Relaxed crystal structures

CuTa2O6 (P42/mnm), relaxed in r2SCAN:
{"group": "P4_2/mnm", "cell": {"a": 4.735, "c": 9.131}, "sites": [["Cu", "2a", 0, 0, 0], ["Ta", "4e", 0, 0, 0.3317], ["O", "4f", 0.3098, 0.3098, 0], ["O", "8j", 0.2965, 0.2965, 0.3247]]}

NiCr2O6 (P42/mnm), relaxed in r2SCAN:
{"group": "P4_2/mnm", "cell": {"a": 4.363, "c": 8.669}, "sites": [["Ni", "2a", 0, 0, 0], ["Cr", "4e", 0, 0, 0.3343], ["O", "4f", 0.3043, 0.3043, 0], ["O", "8j", 0.3002, 0.3002, 0.3307]]}

FeRu2O6 (P42/mnm), relaxed in r2SCAN:
{"group": "P4_2/mnm", "cell": {"a": 4.535, "c": 9.11}, "sites": [["Fe", "2a", 0, 0, 0], ["Ru", "4e", 0, 0, 0.3313], ["O", "4f", 0.3081, 0.3081, 0], ["O", "8j", 0.2996, 0.2996, 0.3316]]}

CrRh2O6 (P42/mnm), relaxed in r2SCAN:
{"group": "P4_2/mnm", "cell": {"a": 4.468, "c": 9.084}, "sites": [["Cr", "2a", 0, 0, 0], ["Rh", "4e", 0, 0, 0.3324], ["O", "4f", 0.2996, 0.2996, 0], ["O", "8j", 0.3076, 0.3076, 0.3383]]}

RuV2O6 (P21/c), relaxed in r2SCAN:
{"group": "P2_1/c", "cell": {"a": 7.279, "b": 4.576, "c": 5.437, "beta": 97.73}, "sites": [["Ru", "2a", 0, 0, 0], ["V", "4e", 0.3293, 0.0149, 0.2943], ["O", "4e", 0.1127, 0.2949, 0.8112], ["O", "4e", 0.4368, 0.3034, 0.1269], ["O", "4e", 0.2465, 0.7134, 0.5391]]}

RuV2O6 (P21), relaxed in r2SCAN:
{"group": "P2_1", "cell": {"a": 7.262, "b": 4.636, "c": 5.398, "beta": 97.61}, "sites": [["Ru", "2a", 0.8308, 0, 0.0857], ["V", "2a", 0.1541, 1.0112, 0.3996], ["V", "2a", 0.5192, 0.053, 0.7537], ["O", "2a", 0.9216, 0.3003, 0.8835], ["O", "2a", 0.2742, 0.3025, 0.2314], ["O", "2a", 0.6023, 0.3064, 0.5489], ["O", "2a", 0.7223, 0.6866, 0.2869], ["O", "2a", 0.0609, 0.7118, 0.5998], ["O", "2a", 0.4147, 0.7134, 0.9551]]}

OsV2O6 (P21), relaxed in r2SCAN:
{"group": "P2_1", "cell": {"a": 7.302, "b": 4.608, "c": 5.406, "beta": 97.13}, "sites": [["Os", "2a", 0.821, 0, 0.0652], ["V", "2a", 0.1701, 0.9885, 0.4425], ["V", "2a", 0.5251, 0.0159, 0.7568], ["O", "2a", 0.9357, 0.3035, 0.8763], ["O", "2a", 0.2625, 0.2875, 0.246], ["O", "2a", 0.598, 0.3037, 0.5409], ["O", "2a", 0.7238, 0.6976, 0.2673], ["O", "2a", 0.0709, 0.6943, 0.6226], ["O", "2a", 0.4122, 0.7213, 0.9493]]}
